Relaxed point defects in HgSiAlInAs4 (I-4)

Each is one defect in a periodic cell, named by the atoms that it adds and removes. Nearby atoms may have rearranged, and its site needn't be the most stable one. Unless it was free, the lattice is the bulk crystal's, which may come from another functional.

One interstitial H atom (Al6As24HHg6In6Si6, charge +1), loosely relaxed in r2SCAN:
49
Lattice="2.9498 -8.8495 -5.6801 2.9498 8.8495 -5.6801 8.8495 -2.9498 5.6801" pbc="T T T"
Al 5.94 -2.974 -8.532
Al 5.881 3.006 -8.467
In 8.952 -0.071 -8.434
As 4.654 -4.449 -7.053
As 7.186 -1.439 -7.069
As 4.65 1.418 -7.076
Si 6.025 -5.815 -5.718
Hg 2.999 -2.899 -5.651
Hg 8.911 -2.923 -5.69
Si 5.929 0.001 -5.688
Hg 2.975 2.946 -5.687
Si 5.912 5.884 -5.669
Hg 8.871 2.956 -5.631
H 3.877 -7.844 -5.057
As 7.408 -4.575 -4.27
As 4.522 -1.258 -4.267
As 10.41 -1.267 -4.287
As 7.352 1.27 -4.291
As 4.498 4.603 -4.293
As 13.171 -4.699 -4.235
As 4.731 -6.978 -4.099
Al 2.98 0.026 -2.855
Al 8.89 -5.909 -2.839
In 5.938 -2.938 -2.823
In 11.807 -2.939 -2.829
Al 8.872 -0.007 -2.85
In 5.93 2.936 -2.842
As 10.122 -10.248 -1.452
As 7.619 -7.408 -1.358
As 4.261 -4.36 -1.368
As 10.155 -4.382 -1.383
As 1.729 -1.562 -1.442
As 7.605 -1.517 -1.384
As 4.266 1.516 -1.377
As 10.143 1.508 -1.393
As 7.595 4.363 -1.394
Hg 11.475 5.515 -0.363
Si 8.882 -8.856 0.008
Si 8.875 -2.955 -0.015
Hg 5.936 -0.011 0.02
Si 8.835 2.903 -0.011
As 10.329 -7.573 1.361
As 7.464 -4.226 1.391
As 4.4 -1.686 1.376
As 10.307 -1.68 1.376
As 7.441 1.642 1.407
In 8.867 -5.947 2.807
Al 5.904 -2.978 2.811
In 8.927 0.001 2.831

One interstitial H atom (Al6As24HHg6In6Si6, charge -1), loosely relaxed in r2SCAN:
49
Lattice="2.9498 -8.8495 -5.6801 2.9498 8.8495 -5.6801 8.8495 -2.9498 5.6801" pbc="T T T"
Hg 5.861 0.022 -11.134
Al 5.936 -2.914 -8.511
Al 5.905 2.978 -8.474
In 8.892 -0.007 -8.436
As 4.583 -4.38 -7.116
As 7.223 -1.447 -7.011
As 4.631 1.446 -7.04
Si 5.512 -6.287 -6.102
Si 5.922 0.003 -5.683
Hg 2.947 -2.901 -5.623
Hg 2.963 2.975 -5.635
Hg 8.78 -3.073 -5.445
As 7.154 -4.802 -4.379
As 4.514 -1.274 -4.273
As 10.394 -1.265 -4.296
As 7.363 1.298 -4.302
As 4.512 4.663 -4.28
As 4.486 -7.185 -4.158
As 13.18 -4.652 -4.243
Al 8.8 -5.82 -2.906
In 5.974 -3.014 -2.898
Al 8.88 0.018 -2.85
In 11.799 -2.925 -2.805
Al 2.992 0.03 -2.836
In 5.988 3.01 -2.845
As 4.37 1.492 -1.468
As 10.185 -10.243 -1.355
As 7.626 -7.386 -1.382
As 10.123 -4.374 -1.385
As 4.242 -4.335 -1.373
As 7.599 -1.524 -1.416
As 10.154 1.547 -1.39
As 7.603 4.453 -1.36
As 1.685 -1.435 -1.321
H 1.651 1.681 -1.241
Si 8.88 -8.828 -0.003
Hg 5.944 -5.861 -0.001
Si 2.975 -2.904 0
Si 8.879 -2.922 -0.012
Hg 5.965 -0.019 0.005
Si 8.845 2.959 -0.028
As 10.286 -7.553 1.431
As 7.46 -4.184 1.408
As 4.405 -1.64 1.412
As 10.282 -1.645 1.405
As 7.399 1.724 1.362
In 8.843 0.079 2.82
In 8.9 -5.836 2.887
Al 5.944 -2.9 2.863

One interstitial H atom (Al6As24HHg6In6Si6, atomic moments summing to 0.4 μB), relaxed in r2SCAN:
49
Lattice="2.9498 -8.8495 -5.6801 2.9498 8.8495 -5.6801 8.8495 -2.9498 5.6801" pbc="T T T"
Al 5.913 -2.928 -8.529
In 8.922 -0.038 -8.462
As 4.631 -4.417 -7.064
As 7.174 -1.402 -7.066
As 4.619 1.471 -7.064
Si 5.969 -5.813 -5.727
Hg 2.951 -2.886 -5.672
Hg 8.882 -2.899 -5.667
Si 5.907 0.04 -5.695
H 3.773 -7.836 -5.088
As 7.351 -4.562 -4.276
As 4.487 -1.226 -4.3
As 10.384 -1.212 -4.285
As 7.323 1.311 -4.284
As 4.488 4.659 -4.299
As 4.64 -7.002 -4.15
As 13.132 -4.673 -4.209
Al 2.966 0.047 -2.862
Al 8.854 -5.872 -2.84
Al 2.9 -5.81 -2.804
In 5.901 -2.894 -2.834
In 11.79 -2.895 -2.83
Al 8.844 0.042 -2.84
In 5.917 2.995 -2.837
As 10.089 -10.16 -1.389
As 7.564 -7.355 -1.369
As 4.24 -4.333 -1.387
As 10.121 -4.337 -1.393
As 1.774 -1.514 -1.404
As 7.574 -1.48 -1.388
As 4.243 1.556 -1.395
As 10.12 1.554 -1.38
As 7.58 4.41 -1.374
Hg 11.312 5.392 -0.548
Si 8.839 -8.769 0.001
Hg 5.875 -5.867 -0.017
Si 2.985 -2.927 -0.006
Si 8.823 -2.936 -0.014
Hg 5.878 0.007 0.012
Hg 11.78 0.032 0.035
Si 8.797 2.93 0.016
As 10.27 -7.512 1.389
As 7.418 -4.205 1.385
As 4.401 -1.682 1.405
As 10.257 -1.656 1.393
As 7.388 1.661 1.403
In 8.854 -5.846 2.862
Al 5.942 -2.928 2.869
In 8.869 0.039 2.851
